Relaxed structures: P4/nmm TmOI(001) on I-42d CuGaS2(110)

8 cells of TmOI(001) on 3 of CuGaS2(110), with [010] along [1-10]; the film is strained by +1.8% and −2.6% in the plane and +0.7% along its normal. The learned potential PET-MAD placed the film on the substrate, for up to three pairs of terminations. DFT then relaxed up to 6 Å on each side of the interface, with the rest of the substrate held and the rest of the film rigid, and the same atoms of each slab alone.

The interface (36 Cu, 36 Ga, 32 I, 32 O, 72 S and 32 Tm atoms), relaxed in r2SCAN+rVV10:
240
Lattice="4.3727 6.0972 0 -14.9392 6.0972 0 0 0 53.76" pbc="T T F"
S -3.189 2.336 7.069
S -11.691 8.434 7.069
S -5.254 8.434 7.069
S -7.486 5.406 7.393
S -1.048 5.406 7.393
S -9.55 11.504 7.393
Cu -7.807 3.237 7.922
Cu -1.369 3.237 7.922
Ga -12.011 6.47 7.913
Ga -5.573 6.471 7.913
Ga 0.864 6.471 7.913
Cu -9.871 9.334 7.922
Cu -4.084 2.87 9.09
Cu -12.586 8.968 9.09
Cu -6.149 8.968 9.09
S 0.088 2.283 9.301
S -10.68 5.25 9.268
S -4.242 5.25 9.268
S 2.195 5.25 9.268
Ga -8.563 6.092 9.265
Ga -2.126 6.092 9.265
Ga 4.312 6.092 9.265
S -8.414 8.38 9.301
S -1.976 8.38 9.301
S -3.174 2.287 11.134
Ga -7.451 3.061 11.144
Ga -1.013 3.061 11.144
Cu -11.732 6.092 11.13
Cu -5.294 6.093 11.13
Cu 1.143 6.093 11.13
S -11.676 8.384 11.134
S -5.239 8.384 11.134
Ga -9.515 9.158 11.144
S -7.455 5.346 11.152
S -1.018 5.346 11.152
S -9.52 11.443 11.152
Cu 0 0 13.021
S 0.029 2.285 13.022
Ga -4.251 3.049 13.021
Ga 2.186 3.049 13.021
S -10.657 5.336 13.019
S -4.219 5.337 13.019
S 2.218 5.337 13.019
Cu -8.502 6.097 13.021
Cu -2.065 6.097 13.021
S -8.472 8.382 13.022
S -2.035 8.382 13.022
Ga -6.316 9.146 13.021
S -3.187 2.288 14.898
Cu -7.47 3.049 14.896
Cu -1.032 3.049 14.896
S -7.44 5.334 14.895
S -1.003 5.334 14.895
Ga -11.721 6.097 14.896
Ga -5.283 6.097 14.896
Ga 1.154 6.097 14.896
S -11.689 8.385 14.898
S -5.252 8.385 14.898
Cu -9.534 9.146 14.896
S -9.505 11.431 14.895
Ga 0 0 16.772
S 0.031 2.288 16.77
Cu -4.251 3.049 16.772
Cu 2.186 3.049 16.772
S -10.659 5.334 16.774
S -4.221 5.334 16.774
S 2.216 5.334 16.774
Ga -8.502 6.097 16.772
Ga -2.065 6.097 16.772
S -8.47 8.385 16.77
S -2.033 8.385 16.77
Cu -6.316 9.146 16.772
S -3.189 2.285 18.646
Ga -7.47 3.049 18.648
Ga -1.032 3.049 18.648
S -7.438 5.337 18.65
S -1.001 5.337 18.65
Cu -11.721 6.097 18.648
Cu -5.283 6.097 18.648
Cu 1.154 6.097 18.648
S -11.691 8.382 18.646
S -5.254 8.382 18.646
Ga -9.534 9.146 18.648
S -9.503 11.434 18.65
Cu 0 0 20.524
S 0.029 2.285 20.525
Ga -4.251 3.049 20.524
Ga 2.186 3.049 20.524
S -10.657 5.336 20.522
S -4.219 5.337 20.522
S 2.218 5.337 20.522
Cu -8.502 6.097 20.524
Cu -2.065 6.097 20.524
S -8.472 8.382 20.525
S -2.035 8.382 20.525
Ga -6.316 9.146 20.524
S -3.187 2.288 22.401
Cu -7.47 3.049 22.399
Cu -1.032 3.049 22.399
S -7.44 5.334 22.398
S -1.003 5.334 22.398
Ga -11.721 6.097 22.399
Ga -5.283 6.097 22.399
Ga 1.154 6.097 22.399
S -11.689 8.385 22.401
S -5.252 8.385 22.401
Cu -9.534 9.146 22.399
S -9.505 11.431 22.398
S 0.014 2.296 24.276
Cu -4.262 3.037 24.296
Cu 2.175 3.044 24.287
S -10.651 5.337 24.289
S -4.209 5.334 24.282
S 2.227 5.338 24.29
Ga -14.925 6.106 24.271
Ga -8.497 6.111 24.266
Ga -2.05 6.109 24.273
S -8.488 8.395 24.276
S -2.054 8.396 24.276
Cu -6.33 9.142 24.28
S -7.413 5.343 26.129
S -0.946 5.33 26.13
S -11.69 8.296 26.133
S -9.438 11.422 26.115
S -3.201 2.207 26.161
Ga -1.071 3.038 26.172
S -5.292 8.327 26.158
Ga -9.566 9.134 26.177
Ga -3.163 9.149 26.157
Cu -11.588 5.963 26.327
Cu -5.192 5.985 26.274
Cu 1.282 5.959 26.328
Ga -4.54 3.416 27.519
Ga 1.941 3.375 27.537
Cu -2.385 6.287 27.527
Cu -0.282 0.163 27.552
Cu -8.821 6.271 27.586
Ga -6.583 9.492 27.606
S 0.012 2.33 28.044
S -2.091 8.457 28.034
S -8.523 8.445 28.079
S -10.695 5.418 28.338
S -4.263 5.431 28.26
S 2.238 5.377 28.304
I -8.126 5.814 31.308
I -11.356 8.132 31.283
I -5.947 8.854 31.298
I -9.17 11.178 31.299
I -1.791 1.281 31.369
I -4.944 3.522 31.396
I 0.384 4.322 31.385
I -2.757 6.592 31.39
Tm 0.905 1.645 33.228
Tm -7.641 3.159 33.239
Tm 3.094 4.694 33.226
Tm -10.842 5.454 33.2
Tm -5.459 6.208 33.237
Tm -8.655 8.501 33.203
Tm -2.271 3.925 33.264
Tm -0.088 6.974 33.265
O -9.251 4.31 34.248
O -12.428 6.593 34.249
O -10.243 9.639 34.249
O -0.177 0.113 34.322
O -0.675 2.778 34.292
O 2.011 3.161 34.32
O -6.561 4.691 34.33
O -3.873 5.072 34.289
O 1.512 5.829 34.287
O -9.748 6.976 34.293
O -7.063 7.361 34.252
O -4.376 7.741 34.328
O -1.686 8.121 34.296
O -7.559 10.024 34.293
O -3.366 2.401 34.357
O -1.181 5.45 34.358
Tm -8.159 5.836 35.346
Tm -11.337 8.117 35.346
Tm -5.971 8.886 35.349
Tm -9.15 11.165 35.343
Tm -1.769 1.254 35.379
Tm -4.964 3.548 35.382
Tm 0.42 4.303 35.376
Tm -2.781 6.596 35.381
I 0.913 1.64 37.253
I -7.649 3.164 37.253
I -2.275 3.926 37.253
I 3.1 4.688 37.253
I -10.838 5.45 37.253
I -5.463 6.213 37.253
I -0.089 6.975 37.253
I -8.651 8.499 37.253
I -1.775 1.259 40.521
I -4.964 3.545 40.521
I 0.411 4.307 40.521
I -8.152 5.832 40.521
I -2.777 6.594 40.521
I -11.34 8.118 40.521
I -5.965 8.88 40.521
I -9.154 11.167 40.521
Tm 0.911 1.641 42.418
Tm -7.652 3.166 42.418
Tm -2.278 3.928 42.418
Tm 3.097 4.69 42.418
Tm -10.84 5.452 42.418
Tm -5.466 6.214 42.418
Tm -0.091 6.976 42.418
Tm -8.654 8.501 42.418
O -0.682 2.783 43.508
O -9.245 4.307 43.508
O -3.87 5.069 43.508
O 1.504 5.831 43.508
O -12.433 6.593 43.508
O -7.058 7.356 43.508
O -1.684 8.118 43.508
O -10.247 9.642 43.508
O -0.182 0.115 43.565
O -3.37 2.401 43.565
O 2.005 3.163 43.565
O -6.558 4.688 43.565
O -1.183 5.45 43.565
O -9.746 6.974 43.565
O -4.372 7.736 43.565
O -7.56 10.023 43.565
Tm -1.776 1.258 44.659
Tm -4.964 3.545 44.659
Tm 0.41 4.307 44.659
Tm -8.152 5.831 44.659
Tm -2.778 6.593 44.659
Tm -11.341 8.118 44.659
Tm -5.966 8.88 44.659
Tm -9.154 11.166 44.659
I 0.913 1.638 46.582
I -7.65 3.162 46.582
I -2.276 3.925 46.582
I 3.099 4.687 46.582
I -10.838 5.449 46.582
I -5.464 6.211 46.582
I -0.089 6.973 46.582
I -8.652 8.498 46.582

The strained slab of P4/nmm TmOI(001) alone (32 I, 32 O and 32 Tm atoms), relaxed in r2SCAN+rVV10:
96
Lattice="4.3727 6.0972 0 -14.9392 6.0972 0 0 0 28.8" pbc="T T F"
I -1.773 1.26 6.852
I -4.961 3.546 6.852
I 0.414 4.308 6.852
I -8.149 5.832 6.852
I -2.775 6.595 6.852
I -11.338 8.119 6.852
I -5.963 8.881 6.852
I -9.151 11.168 6.852
Tm 0.914 1.641 8.748
Tm -7.649 3.166 8.748
Tm -2.274 3.928 8.748
Tm 3.1 4.69 8.748
Tm -10.837 5.452 8.748
Tm -5.462 6.214 8.748
Tm -0.088 6.976 8.748
Tm -8.65 8.501 8.748
O -0.179 0.117 9.84
O -3.367 2.403 9.84
O -0.68 2.784 9.785
O 2.007 3.165 9.84
O -9.242 4.309 9.785
O -6.555 4.69 9.84
O -3.868 5.071 9.785
O -1.181 5.452 9.84
O 1.507 5.833 9.785
O -12.431 6.595 9.785
O -9.743 6.976 9.84
O -7.056 7.357 9.785
O -4.369 7.738 9.84
O -1.682 8.119 9.785
O -10.244 9.644 9.785
O -7.557 10.025 9.84
Tm -1.773 1.26 10.879
Tm -4.961 3.547 10.879
Tm 0.413 4.309 10.879
Tm -8.149 5.833 10.879
Tm -2.775 6.595 10.879
Tm -11.338 8.12 10.879
Tm -5.963 8.882 10.879
Tm -9.151 11.168 10.879
I 0.915 1.64 12.776
I -7.648 3.164 12.776
I -2.273 3.926 12.776
I 3.102 4.688 12.776
I -10.836 5.45 12.776
I -5.461 6.213 12.776
I -0.087 6.975 12.776
I -8.649 8.499 12.776
I -1.774 1.259 16.044
I -4.962 3.545 16.044
I 0.413 4.307 16.044
I -8.15 5.832 16.044
I -2.775 6.594 16.044
I -11.338 8.118 16.044
I -5.964 8.88 16.044
I -9.152 11.167 16.044
Tm 0.912 1.641 17.942
Tm -7.65 3.166 17.942
Tm -2.276 3.928 17.942
Tm 3.099 4.69 17.942
Tm -10.839 5.452 17.942
Tm -5.464 6.214 17.942
Tm -0.089 6.976 17.942
Tm -8.652 8.501 17.942
O -0.68 2.783 19.031
O -9.243 4.307 19.031
O -3.868 5.069 19.031
O 1.506 5.831 19.031
O -12.431 6.593 19.031
O -7.057 7.356 19.031
O -1.682 8.118 19.031
O -10.245 9.642 19.031
O -0.18 0.115 19.088
O -3.368 2.401 19.088
O 2.006 3.163 19.088
O -6.556 4.688 19.088
O -1.182 5.45 19.088
O -9.745 6.974 19.088
O -4.37 7.736 19.088
O -7.558 10.023 19.088
Tm -1.774 1.258 20.182
Tm -4.962 3.545 20.182
Tm 0.412 4.307 20.182
Tm -8.151 5.831 20.182
Tm -2.776 6.593 20.182
Tm -11.339 8.118 20.182
Tm -5.964 8.88 20.182
Tm -9.152 11.166 20.182
I 0.914 1.638 22.105
I -7.648 3.163 22.105
I -2.274 3.925 22.105
I 3.101 4.687 22.105
I -10.837 5.449 22.105
I -5.462 6.211 22.105
I -0.087 6.973 22.105
I -8.65 8.498 22.105
